Relaxed structures from a DFT study of an adatom of Si on free-standing monolayer 2H-WSe2

They can include metastable forms and reference structures, such as a clean host or a free molecule. Learned potentials proposed many of the starting structures, and made any amorphous part.

A slab (Se72SiW36, charge +1, net moment 1 μB), relaxed in HSE06:
109
Lattice="19.7233 0 0 -9.8616 17.0809 0 0 0 19" pbc="T T F"
Se 6.575 1.896 6.948
Se 9.859 1.894 6.935
Se 13.146 1.894 6.927
Se 16.434 1.895 6.934
Se -1.647 4.739 6.94
Se 8.215 4.741 6.935
Se 11.503 4.742 6.925
Se 14.79 4.742 6.927
Se -3.291 7.587 6.933
Se -0.006 7.584 6.939
Se 3.279 7.575 6.945
Se 6.568 7.586 6.932
Se 9.858 7.589 6.926
Se 13.147 7.589 6.927
Se -4.935 10.436 6.94
Se -1.652 10.435 6.94
Se 1.634 10.432 6.937
Se 4.923 10.431 6.932
Se 8.214 10.435 6.928
Se 11.503 10.435 6.933
Se -0.017 13.285 6.946
Se 3.278 13.28 6.932
Se 6.571 13.282 6.931
Se 9.863 13.284 6.94
Se 1.637 16.127 6.933
Se 4.928 16.128 6.929
Se 8.221 16.132 6.942
Se -0.003 1.894 6.952
Se 3.284 1.884 7.008
Se 1.635 4.726 6.958
Se 4.927 4.733 6.954
Se -6.577 13.282 6.951
Se -3.306 13.285 6.958
Se -8.205 16.138 6.974
Se -4.942 16.134 7.008
Se -1.655 16.133 6.956
W 6.592 0.029 8.632
W 9.865 -0.001 8.603
W 19.715 0.001 8.618
W 1.606 2.843 8.635
W 4.967 2.847 8.63
W 8.224 2.848 8.605
W 11.506 2.846 8.59
W 14.787 2.845 8.591
W 18.069 2.843 8.607
W -0.01 5.692 8.608
W 3.281 5.681 8.616
W 6.577 5.695 8.602
W 9.863 5.692 8.59
W 13.146 5.69 8.588
W 16.429 5.69 8.596
W -1.651 8.535 8.599
W 1.636 8.535 8.602
W 4.927 8.535 8.597
W 8.215 8.537 8.59
W 11.502 8.534 8.59
W 14.787 8.534 8.595
W -3.293 11.377 8.609
W -0.008 11.382 8.602
W 3.281 11.382 8.595
W 6.569 11.382 8.591
W 9.857 11.38 8.595
W 13.141 11.377 8.606
W -4.951 14.204 8.635
W -1.657 14.233 8.617
W 1.638 14.231 8.598
W 4.925 14.23 8.592
W 8.212 14.229 8.598
W 11.501 14.222 8.616
W 3.284 17.078 8.591
W 6.567 17.078 8.596
W -6.591 17.068 8.669
Se -0.038 1.893 10.29
Se 6.609 1.918 10.3
Se 9.875 1.901 10.261
Se 13.146 1.895 10.253
Se 16.418 1.893 10.26
Se 3.301 1.953 10.304
Se -1.66 4.745 10.266
Se 11.506 4.744 10.252
Se 14.784 4.741 10.254
Se 1.623 4.759 10.282
Se 4.944 4.764 10.278
Se 8.229 4.753 10.261
Se -3.296 7.585 10.26
Se -0.01 7.593 10.266
Se 3.283 7.592 10.265
Se 6.576 7.596 10.259
Se 9.859 7.588 10.252
Se 13.142 7.584 10.254
Se -4.938 10.421 10.266
Se -1.646 10.427 10.266
Se 1.64 10.435 10.261
Se 4.926 10.435 10.256
Se 8.211 10.432 10.254
Se 11.493 10.423 10.259
Se -6.597 13.252 10.288
Se -3.285 13.259 10.282
Se 0 13.279 10.266
Se 3.284 13.28 10.256
Se 6.565 13.278 10.255
Se 9.844 13.268 10.265
Se -8.265 16.101 10.296
Se -4.875 16.114 10.31
Se -1.62 16.132 10.278
Se 1.65 16.129 10.26
Se 4.923 16.126 10.255
Se 8.197 16.123 10.265
Si 3.87 0.349 12.075

A slab (Se72SiW36, net moment 2 μB), relaxed in HSE06:
109
Lattice="19.7233 0 0 -9.8616 17.0809 0 0 0 19" pbc="T T F"
Se 0 1.906 6.661
Se 3.291 1.906 6.661
Se 6.576 1.899 6.669
Se 9.864 1.899 6.668
Se 13.151 1.899 6.668
Se 16.438 1.899 6.67
Se -1.642 4.748 6.669
Se 1.646 4.745 6.673
Se 4.933 4.748 6.668
Se 8.22 4.746 6.668
Se 11.507 4.746 6.668
Se 14.794 4.746 6.668
Se -3.285 7.593 6.67
Se 0.002 7.593 6.671
Se 3.289 7.593 6.671
Se 6.576 7.593 6.67
Se 9.863 7.593 6.668
Se 13.151 7.592 6.668
Se -4.927 10.438 6.669
Se -1.641 10.44 6.671
Se 1.646 10.439 6.672
Se 4.933 10.44 6.671
Se 8.219 10.438 6.669
Se 11.507 10.44 6.67
Se -6.568 13.281 6.661
Se -3.286 13.287 6.673
Se 0.002 13.286 6.67
Se 3.289 13.286 6.671
Se 6.578 13.287 6.673
Se 9.859 13.281 6.661
Se -8.216 16.133 6.69
Se -4.922 16.131 6.66
Se -1.639 16.132 6.668
Se 1.646 16.132 6.67
Se 4.931 16.132 6.669
Se 8.213 16.131 6.661
W 3.317 0.017 8.324
W 9.864 0.002 8.33
W 13.151 0.002 8.331
W 19.698 0.017 8.324
W 1.646 2.841 8.331
W 8.221 2.849 8.329
W 11.507 2.848 8.33
W 14.793 2.849 8.33
W -1.639 2.85 8.329
W 4.93 2.85 8.329
W -3.286 5.695 8.331
W 0 5.695 8.332
W 3.291 5.695 8.332
W 6.577 5.695 8.33
W 9.863 5.695 8.33
W 13.151 5.695 8.33
W -4.929 8.541 8.331
W -1.641 8.542 8.332
W 1.646 8.541 8.333
W 4.932 8.542 8.332
W 8.221 8.541 8.331
W 11.507 8.54 8.33
W -6.569 11.389 8.33
W -3.286 11.387 8.332
W 0.001 11.389 8.333
W 3.29 11.389 8.333
W 6.577 11.387 8.332
W 9.86 11.389 8.33
W -4.935 14.239 8.33
W -1.64 14.237 8.332
W 1.646 14.235 8.332
W 4.932 14.237 8.332
W 8.226 14.239 8.331
W 11.507 14.204 8.324
W -3.284 17.079 8.329
W 6.576 17.079 8.33
Se -0.001 1.901 9.997
Se 3.293 1.901 9.997
Se 6.577 1.899 9.989
Se 9.864 1.9 9.992
Se 13.151 1.9 9.992
Se 16.438 1.899 9.99
Se -1.643 4.746 9.993
Se 1.646 4.743 9.99
Se 4.934 4.746 9.993
Se 8.221 4.746 9.992
Se 11.507 4.746 9.991
Se 14.794 4.746 9.992
Se -3.286 7.592 9.992
Se 0.002 7.592 9.994
Se 3.289 7.592 9.994
Se 6.577 7.592 9.992
Se 9.864 7.592 9.992
Se 13.15 7.592 9.992
Se -4.929 10.438 9.993
Se -1.642 10.44 9.994
Se 1.646 10.439 9.994
Se 4.933 10.44 9.994
Se 8.22 10.438 9.993
Se 11.507 10.439 9.99
Se -6.572 13.283 9.997
Se -3.288 13.288 9.99
Se 0.002 13.287 9.994
Se 3.29 13.287 9.994
Se 6.579 13.288 9.991
Se 9.864 13.283 9.997
Se -8.216 16.133 9.957
Se -4.926 16.135 9.997
Se -1.641 16.134 9.993
Se 1.646 16.134 9.992
Se 4.932 16.134 9.993
Se 8.217 16.135 9.997
Si -8.22 16.13 12.34

A slab (Se72SiW36), relaxed in HSE06:
109
Lattice="19.7233 0 0 -9.8616 17.0809 0 0 0 19" pbc="T T F"
Se -0.01 1.904 6.891
Se 6.569 1.899 6.94
Se 9.859 1.899 6.929
Se 13.146 1.896 6.921
Se 16.434 1.896 6.918
Se -1.643 4.747 6.918
Se 1.649 4.743 6.933
Se 4.937 4.731 6.948
Se 8.216 4.743 6.939
Se 11.502 4.746 6.927
Se 14.789 4.747 6.918
Se -3.287 7.594 6.921
Se 0.005 7.592 6.924
Se 3.294 7.58 6.942
Se 6.577 7.587 6.941
Se 9.861 7.592 6.935
Se 13.146 7.594 6.927
Se -4.933 10.44 6.929
Se -1.641 10.438 6.924
Se 1.651 10.434 6.93
Se 4.938 10.434 6.937
Se 8.223 10.438 6.941
Se 11.505 10.441 6.939
Se -6.578 13.289 6.94
Se -3.288 13.284 6.926
Se 0.005 13.282 6.923
Se 3.294 13.281 6.93
Se 6.588 13.285 6.942
Se 9.877 13.286 6.948
Se -4.934 16.134 6.922
Se -1.643 16.133 6.926
Se 1.645 16.13 6.924
Se 4.933 16.127 6.924
Se 8.222 16.128 6.933
Se 3.286 1.893 6.971
Se -8.214 16.135 6.971
W 9.864 0 8.587
W 13.151 -0.001 8.584
W 16.433 0.001 8.584
W -0.015 0.058 8.584
W -1.637 2.843 8.576
W 1.586 2.831 8.584
W 4.949 2.842 8.617
W 8.22 2.843 8.599
W 11.506 2.846 8.587
W 14.79 2.849 8.579
W -0.003 5.695 8.584
W 3.295 5.68 8.605
W 6.577 5.691 8.605
W 9.864 5.692 8.595
W 13.15 5.693 8.585
W 16.433 5.694 8.579
W -4.93 8.54 8.587
W -1.641 8.539 8.584
W 1.645 8.537 8.592
W 4.934 8.538 8.602
W 8.222 8.538 8.601
W 11.507 8.539 8.595
W -6.57 11.387 8.599
W -3.285 11.385 8.587
W 0.004 11.386 8.586
W 3.292 11.385 8.594
W 6.578 11.386 8.602
W 9.865 11.386 8.605
W -8.204 14.221 8.617
W -4.925 14.24 8.592
W -1.639 14.231 8.584
W 1.647 14.232 8.586
W 4.934 14.235 8.592
W 8.233 14.234 8.605
W -6.541 17.061 8.62
W -3.289 17.073 8.592
Se 13.153 1.898 10.244
Se 16.435 1.903 10.24
Se -1.649 4.743 10.24
Se 1.627 4.737 10.248
Se 14.794 4.744 10.243
Se -3.285 7.588 10.244
Se -0.003 7.589 10.25
Se -1.641 10.436 10.247
Se -3.279 13.282 10.249
Se 0.003 13.283 10.247
Se -1.637 16.126 10.249
Se 1.647 16.131 10.247
Se 4.931 16.135 10.25
Se 8.217 16.15 10.248
Se -0.008 1.902 10.283
Se 3.249 1.903 10.301
Se 6.589 1.885 10.269
Se 9.87 1.893 10.252
Se 4.939 4.747 10.274
Se 8.226 4.741 10.262
Se 11.511 4.742 10.251
Se 3.285 7.587 10.259
Se 6.578 7.592 10.264
Se 9.867 7.588 10.259
Se 13.154 7.588 10.251
Se -4.923 10.433 10.252
Se 1.644 10.437 10.252
Se 4.931 10.438 10.261
Se 8.22 10.435 10.264
Se 11.512 10.433 10.262
Se -6.556 13.279 10.269
Se 3.288 13.286 10.252
Se 6.577 13.289 10.259
Se 9.864 13.277 10.274
Se -4.909 16.119 10.27
Se -8.242 16.163 10.301
Si 2.484 0.464 12.109

A slab (Se72SiW36, charge -1, net moment 1 μB), relaxed in HSE06:
109
Lattice="19.7233 0 0 -9.8616 17.0809 0 0 0 19" pbc="T T F"
Se -0.004 1.913 6.681
Se 3.283 1.905 6.701
Se 6.566 1.893 6.721
Se 9.86 1.896 6.716
Se 13.148 1.898 6.716
Se 16.438 1.898 6.715
Se -1.645 4.745 6.72
Se 1.641 4.74 6.724
Se 4.927 4.748 6.714
Se 8.215 4.745 6.715
Se 11.504 4.745 6.718
Se 14.792 4.746 6.717
Se -3.288 7.592 6.723
Se -0.002 7.591 6.722
Se 3.283 7.592 6.72
Se 6.57 7.592 6.719
Se 9.86 7.592 6.716
Se 13.149 7.591 6.717
Se -4.933 10.439 6.721
Se -1.646 10.439 6.722
Se 1.641 10.438 6.724
Se 4.926 10.438 6.718
Se 8.213 10.437 6.714
Se 11.507 10.442 6.716
Se -6.563 13.278 6.682
Se -3.293 13.287 6.725
Se -0.003 13.283 6.721
Se 3.284 13.283 6.719
Se 6.578 13.288 6.722
Se 9.855 13.275 6.696
Se -8.219 16.13 6.73
Se -4.928 16.124 6.699
Se -1.644 16.129 6.716
Se 1.641 16.13 6.72
Se 4.927 16.13 6.714
Se 8.205 16.132 6.692
W 19.688 0.041 8.342
W 3.318 0.013 8.367
W 9.858 0 8.378
W 13.149 0.001 8.377
W -1.63 2.839 8.374
W 1.631 2.824 8.374
W 8.218 2.847 8.375
W 11.503 2.845 8.377
W 14.791 2.848 8.376
W 4.916 2.851 8.373
W -0.003 5.694 8.381
W 3.288 5.695 8.38
W 6.572 5.692 8.378
W 9.858 5.694 8.377
W 13.148 5.694 8.378
W 16.433 5.691 8.381
W -1.643 8.541 8.384
W 1.641 8.538 8.384
W 4.926 8.542 8.381
W 8.217 8.541 8.377
W 11.505 8.539 8.376
W 14.788 8.54 8.381
W -6.574 11.407 8.375
W -3.29 11.386 8.382
W -0.004 11.388 8.384
W 3.286 11.388 8.383
W 6.571 11.383 8.377
W 9.857 11.39 8.37
W -4.956 14.237 8.377
W -1.644 14.237 8.381
W 1.642 14.231 8.382
W 4.926 14.234 8.377
W 8.236 14.247 8.367
W 11.527 14.184 8.351
W -3.295 17.065 8.373
W 6.576 17.077 8.37
Se 3.283 1.891 10.045
Se 6.565 1.893 10.028
Se 9.858 1.897 10.038
Se 13.149 1.898 10.038
Se 16.44 1.893 10.033
Se -1.643 4.735 10.039
Se 1.64 4.73 10.034
Se 4.928 4.742 10.041
Se 8.215 4.743 10.038
Se 11.503 4.744 10.038
Se 14.79 4.742 10.041
Se -3.29 7.59 10.041
Se -0.002 7.588 10.045
Se 3.285 7.589 10.045
Se 6.574 7.591 10.039
Se 9.861 7.593 10.038
Se 13.145 7.592 10.041
Se -4.94 10.444 10.04
Se -1.648 10.44 10.045
Se 1.642 10.438 10.044
Se 4.93 10.439 10.044
Se 8.219 10.441 10.037
Se 11.503 10.445 10.033
Se -3.301 13.291 10.037
Se -0.004 13.286 10.044
Se 3.288 13.286 10.043
Se 6.587 13.294 10.027
Se 9.875 13.287 10.034
Se -8.203 16.129 10.04
Se -1.649 16.133 10.042
Se 1.642 16.133 10.039
Se 4.935 16.133 10.037
Se 8.23 16.146 10.034
Se 0.004 1.877 10.055
Se -6.587 13.302 10.062
Se -4.944 16.13 10.052
Si -8.016 16.167 12.319

A slab (Se72SiW36, charge -1, net moment 3 μB), relaxed in HSE06:
109
Lattice="19.7233 0 0 -9.8616 17.0809 0 0 0 19" pbc="T T F"
Se -0.001 1.904 6.667
Se 3.289 1.905 6.668
Se 6.574 1.897 6.674
Se 9.863 1.897 6.671
Se 13.149 1.898 6.671
Se 16.436 1.897 6.674
Se -1.644 4.747 6.674
Se 1.643 4.742 6.677
Se 4.932 4.746 6.674
Se 8.218 4.746 6.671
Se 11.505 4.744 6.671
Se 14.793 4.745 6.671
Se -3.287 7.592 6.673
Se 0.001 7.592 6.673
Se 3.287 7.592 6.674
Se 6.573 7.592 6.672
Se 9.862 7.592 6.671
Se 13.149 7.592 6.671
Se -4.929 10.437 6.674
Se -1.643 10.439 6.673
Se 1.643 10.438 6.675
Se 4.931 10.439 6.673
Se 8.216 10.438 6.673
Se 11.504 10.439 6.674
Se -6.57 13.281 6.667
Se -3.289 13.286 6.677
Se 0.001 13.284 6.674
Se 3.287 13.285 6.673
Se 6.576 13.286 6.678
Se 9.857 13.28 6.666
Se -8.219 16.131 6.706
Se -4.924 16.13 6.668
Se -1.642 16.132 6.674
Se 1.644 16.13 6.672
Se 4.93 16.131 6.673
Se 8.211 16.13 6.666
W 3.32 0.019 8.331
W 9.864 0 8.331
W 13.148 0.001 8.331
W 19.688 0.019 8.33
W -1.641 2.848 8.332
W 1.642 2.841 8.334
W 4.93 2.849 8.332
W 8.22 2.848 8.33
W 11.506 2.846 8.33
W 14.792 2.848 8.33
W 0 5.695 8.333
W 3.288 5.695 8.333
W 6.576 5.695 8.331
W 9.861 5.694 8.33
W 13.15 5.694 8.33
W 16.434 5.694 8.331
W -1.642 8.541 8.332
W 1.643 8.539 8.333
W 4.931 8.542 8.332
W 8.218 8.539 8.331
W 11.506 8.539 8.33
W 14.791 8.538 8.331
W -6.572 11.389 8.332
W -3.285 11.386 8.333
W -0.001 11.387 8.333
W 3.288 11.388 8.333
W 6.574 11.385 8.333
W 9.858 11.389 8.331
W -4.937 14.236 8.334
W -1.642 14.234 8.333
W 1.645 14.234 8.332
W 4.929 14.234 8.333
W 8.225 14.238 8.334
W 11.504 14.194 8.33
W -3.286 17.079 8.332
W 6.574 17.076 8.331
Se -0.004 1.903 10
Se 3.291 1.904 9.998
Se 6.576 1.899 9.989
Se 9.863 1.898 9.989
Se 13.149 1.899 9.989
Se 16.434 1.898 9.988
Se -1.645 4.747 9.99
Se 1.643 4.743 9.99
Se 4.934 4.746 9.99
Se 8.219 4.746 9.989
Se 11.505 4.744 9.988
Se 14.792 4.744 9.99
Se -3.288 7.591 9.99
Se 0 7.592 9.992
Se 3.288 7.593 9.991
Se 6.575 7.591 9.99
Se 9.863 7.591 9.989
Se 13.148 7.591 9.99
Se -4.93 10.436 9.99
Se -1.643 10.438 9.992
Se 1.643 10.438 9.991
Se 4.931 10.438 9.992
Se 8.217 10.436 9.991
Se 11.504 10.436 9.988
Se -6.572 13.279 9.999
Se -3.289 13.285 9.99
Se 0.001 13.285 9.991
Se 3.287 13.285 9.992
Se 6.576 13.286 9.989
Se 9.859 13.278 10
Se -8.219 16.131 9.952
Se -4.923 16.132 9.998
Se -1.641 16.133 9.99
Se 1.644 16.132 9.99
Se 4.929 16.132 9.991
Se 8.211 16.133 10
Si -8.22 16.128 12.334

A slab (Se72SiW36, charge -2), relaxed in HSE06:
109
Lattice="19.7233 0 0 -9.8616 17.0809 0 0 0 19" pbc="T T F"
Se 0 1.911 6.689
Se 3.291 1.911 6.69
Se 6.568 1.894 6.734
Se 9.863 1.897 6.733
Se 13.152 1.897 6.732
Se 16.447 1.894 6.734
Se -1.639 4.747 6.732
Se 1.646 4.734 6.745
Se 4.93 4.747 6.732
Se 8.218 4.746 6.733
Se 11.507 4.746 6.736
Se 14.796 4.746 6.732
Se -3.283 7.594 6.741
Se 0.004 7.593 6.738
Se 3.287 7.593 6.738
Se 6.575 7.594 6.741
Se 9.862 7.594 6.732
Se 13.152 7.594 6.732
Se -4.927 10.441 6.732
Se -1.64 10.441 6.738
Se 1.646 10.439 6.745
Se 4.931 10.441 6.738
Se 8.218 10.441 6.732
Se 11.507 10.45 6.734
Se -6.563 13.279 6.689
Se -3.296 13.292 6.745
Se 0.002 13.284 6.738
Se 3.289 13.284 6.738
Se 6.587 13.292 6.744
Se 9.854 13.279 6.689
Se -8.216 16.133 6.736
Se -4.917 16.129 6.69
Se -1.642 16.131 6.732
Se 1.645 16.131 6.741
Se 4.933 16.131 6.732
Se 8.209 16.129 6.689
W 3.335 0.027 8.351
W 9.859 0.003 8.396
W 13.155 0.003 8.395
W 19.68 0.028 8.351
W -1.619 2.843 8.385
W 1.645 2.801 8.38
W 4.91 2.843 8.385
W 8.221 2.848 8.391
W 11.507 2.845 8.394
W 14.794 2.848 8.391
W -3.284 5.69 8.395
W -0.003 5.696 8.396
W 3.294 5.696 8.396
W 6.576 5.69 8.396
W 9.861 5.696 8.394
W 13.153 5.696 8.394
W -4.933 8.545 8.395
W -1.637 8.544 8.4
W 1.646 8.538 8.402
W 4.928 8.544 8.401
W 8.224 8.545 8.395
W 11.507 8.541 8.391
W -6.565 11.411 8.385
W -3.286 11.383 8.396
W -0.001 11.39 8.403
W 3.292 11.39 8.402
W 6.577 11.384 8.396
W 9.856 11.411 8.385
W -1.638 14.238 8.396
W 1.645 14.23 8.401
W 4.929 14.238 8.396
W 11.507 14.183 8.351
W -4.97 14.259 8.381
W 8.26 14.258 8.38
W -3.301 17.065 8.385
W 6.592 17.065 8.385
Se 6.562 1.891 10.043
Se 16.452 1.891 10.042
Se 1.645 4.715 10.039
Se 11.507 10.456 10.042
Se -3.312 13.302 10.039
Se 6.603 13.302 10.039
Se 0.009 1.864 10.066
Se 3.282 1.864 10.066
Se 9.86 1.899 10.055
Se 13.155 1.899 10.055
Se -1.637 4.734 10.055
Se 4.928 4.734 10.055
Se 8.219 4.742 10.055
Se 11.507 4.746 10.053
Se 14.796 4.742 10.055
Se -3.288 7.591 10.054
Se 0.002 7.588 10.063
Se 3.289 7.588 10.064
Se 6.579 7.591 10.055
Se 9.866 7.596 10.055
Se 13.149 7.596 10.055
Se -4.937 10.449 10.055
Se -1.646 10.442 10.063
Se 1.646 10.439 10.061
Se 4.937 10.442 10.063
Se 8.228 10.449 10.055
Se -6.599 13.31 10.066
Se -0.002 13.288 10.064
Se 3.294 13.288 10.063
Se 9.89 13.31 10.066
Se -8.216 16.133 10.105
Se -4.963 16.144 10.066
Se -1.654 16.135 10.055
Se 1.646 16.136 10.055
Se 4.945 16.135 10.055
Se 8.253 16.144 10.066
Si -8.213 16.135 12.311

A slab (Se72SiW36, charge +2), relaxed in rev-vdW-DF2:
109
Lattice="19.8263 0 0 -9.9132 17.1701 0 0 0 19" pbc="T T F"
Se 0.001 1.908 7.129
Se 6.609 1.908 7.129
Se 9.911 1.912 7.103
Se 13.218 1.91 7.088
Se 16.526 1.912 7.103
Se 1.65 4.748 7.132
Se 4.961 4.748 7.132
Se -1.653 4.765 7.103
Se 8.263 4.765 7.103
Se 11.567 4.77 7.084
Se 14.87 4.77 7.084
Se -3.305 7.631 7.088
Se 0 7.627 7.096
Se 3.305 7.614 7.109
Se 6.61 7.627 7.096
Se 9.915 7.631 7.088
Se 13.218 7.631 7.084
Se -4.96 10.495 7.103
Se -1.656 10.495 7.096
Se 1.651 10.492 7.096
Se 4.96 10.492 7.096
Se 8.266 10.495 7.096
Se 11.571 10.495 7.103
Se -6.608 13.355 7.129
Se -3.324 13.363 7.132
Se -0.014 13.364 7.109
Se 3.305 13.358 7.096
Se 6.625 13.364 7.109
Se 9.935 13.363 7.132
Se -1.669 16.23 7.132
Se 1.649 16.22 7.096
Se 4.961 16.22 7.096
Se 8.279 16.231 7.132
Se 3.305 1.876 7.221
Se -8.233 16.232 7.221
Se -4.983 16.233 7.222
W -0.021 0.043 8.842
W 6.631 0.043 8.842
W 9.924 0.009 8.791
W 13.218 0.005 8.775
W 16.512 0.009 8.791
W 1.606 2.86 8.841
W 5.005 2.86 8.842
W 8.273 2.869 8.804
W 11.571 2.868 8.774
W 14.866 2.868 8.774
W 18.164 2.869 8.804
W -0.012 5.729 8.791
W 3.305 5.713 8.807
W 6.622 5.729 8.791
W 9.922 5.725 8.774
W 13.218 5.724 8.768
W 16.515 5.725 8.774
W -1.655 8.583 8.775
W 1.65 8.583 8.78
W 4.961 8.583 8.78
W 8.266 8.583 8.775
W 11.569 8.578 8.774
W 14.868 8.578 8.774
W -3.306 11.434 8.791
W -0.003 11.446 8.78
W 3.305 11.447 8.776
W 6.613 11.446 8.78
W 9.916 11.434 8.791
W 13.218 11.434 8.804
W -8.234 14.269 8.842
W -4.982 14.269 8.842
W -1.661 14.314 8.807
W 1.652 14.313 8.78
W 4.958 14.313 8.78
W 8.271 14.314 8.807
W 3.305 0 8.939
Se -0.053 1.94 10.535
Se 6.664 1.94 10.535
Se 9.941 1.918 10.473
Se 13.218 1.913 10.458
Se 16.496 1.918 10.473
Se -1.673 4.788 10.473
Se 1.627 4.806 10.493
Se 4.983 4.806 10.493
Se 8.284 4.788 10.473
Se 11.574 4.774 10.457
Se 14.863 4.774 10.456
Se -3.308 7.629 10.458
Se -0.006 7.642 10.465
Se 3.305 7.641 10.468
Se 6.617 7.642 10.465
Se 9.918 7.629 10.458
Se 13.218 7.623 10.457
Se -4.951 10.465 10.473
Se -1.646 10.482 10.466
Se 1.654 10.494 10.46
Se 4.956 10.494 10.46
Se 8.256 10.482 10.466
Se 11.561 10.465 10.473
Se -6.608 13.292 10.535
Se -3.285 13.315 10.493
Se 9.896 13.315 10.493
Se 0.009 13.35 10.468
Se 3.305 13.354 10.46
Se 6.601 13.35 10.468
Se -1.608 16.221 10.493
Se 1.666 16.218 10.466
Se 4.944 16.218 10.466
Se 8.218 16.221 10.493
Se 3.305 2.056 10.562
Se -8.388 16.142 10.562
Se -4.828 16.143 10.562
Si 3.305 0.004 11.916

A slab (Se72SiW36, charge +1, net moment 1 μB), relaxed in rev-vdW-DF2:
109
Lattice="19.8263 0 0 -9.9132 17.1701 0 0 0 19" pbc="T T F"
Se 13.216 1.909 6.944
Se 11.564 4.771 6.942
Se 14.867 4.771 6.943
Se -3.306 7.632 6.944
Se 9.913 7.631 6.945
Se 13.216 7.632 6.943
Se -1.655 10.495 6.948
Se 1.652 10.491 6.949
Se 3.306 13.355 6.949
Se 1.649 16.218 6.948
Se -0.006 1.911 6.963
Se 3.3 1.895 7.031
Se 6.608 1.906 6.965
Se 9.911 1.91 6.95
Se 16.521 1.911 6.955
Se -1.655 4.768 6.955
Se 1.649 4.761 6.972
Se 4.959 4.759 6.968
Se 8.26 4.769 6.953
Se -0.001 7.63 6.95
Se 3.305 7.62 6.961
Se 6.609 7.63 6.951
Se -4.96 10.494 6.95
Se 4.958 10.492 6.951
Se 8.262 10.494 6.951
Se 11.566 10.494 6.953
Se -6.608 13.356 6.965
Se -3.314 13.36 6.963
Se -0.005 13.357 6.951
Se 6.619 13.36 6.961
Se 9.924 13.357 6.968
Se -8.252 16.226 7.031
Se -4.981 16.231 7.004
Se -1.662 16.222 6.962
Se 4.957 16.218 6.95
Se 8.267 16.224 6.972
W 9.915 0.004 8.634
W 13.215 0.003 8.629
W 16.512 0.005 8.64
W 8.267 2.864 8.642
W 11.566 2.865 8.627
W 14.864 2.867 8.629
W 18.166 2.866 8.647
W -0.01 5.73 8.64
W 6.614 5.727 8.639
W 9.916 5.725 8.629
W 13.216 5.725 8.625
W 16.514 5.726 8.629
W -1.656 8.586 8.629
W 1.649 8.584 8.634
W 4.959 8.584 8.635
W 8.263 8.584 8.631
W 11.565 8.582 8.629
W 14.867 8.583 8.627
W -3.307 11.444 8.634
W -0.002 11.447 8.63
W 3.305 11.447 8.631
W 6.61 11.445 8.635
W 9.913 11.44 8.639
W 13.218 11.44 8.642
W -1.654 14.309 8.64
W 1.651 14.31 8.63
W 4.956 14.311 8.634
W -0.024 0.039 8.67
W 6.614 0.009 8.659
W 1.606 2.863 8.67
W 4.993 2.867 8.663
W 3.306 5.714 8.651
W -4.961 14.3 8.659
W 8.27 14.312 8.651
W 11.579 14.274 8.663
W -6.602 17.166 8.726
Se 6.641 1.914 10.347
Se 9.925 1.911 10.317
Se 13.214 1.911 10.31
Se 16.503 1.916 10.32
Se -1.669 4.782 10.32
Se 1.633 4.794 10.333
Se 4.975 4.791 10.335
Se 8.272 4.777 10.319
Se 11.568 4.772 10.31
Se 14.863 4.774 10.31
Se -3.309 7.633 10.31
Se -0.007 7.641 10.317
Se 3.304 7.636 10.319
Se 6.614 7.638 10.317
Se 9.916 7.63 10.312
Se 13.217 7.628 10.31
Se -4.953 10.481 10.317
Se -1.652 10.491 10.313
Se 1.651 10.494 10.313
Se 4.955 10.494 10.315
Se 8.258 10.485 10.317
Se 11.564 10.479 10.319
Se -6.598 13.323 10.347
Se -3.294 13.341 10.326
Se 9.904 13.328 10.335
Se 0.004 13.352 10.314
Se 3.303 13.354 10.313
Se 6.604 13.353 10.319
Se -1.635 16.214 10.326
Se 1.654 16.217 10.313
Se 4.945 16.218 10.317
Se 8.23 16.221 10.333
Se -0.035 1.928 10.367
Se 3.295 1.997 10.369
Se -8.343 16.179 10.369
Se -4.906 16.187 10.364
Si 2.835 0.271 12.057
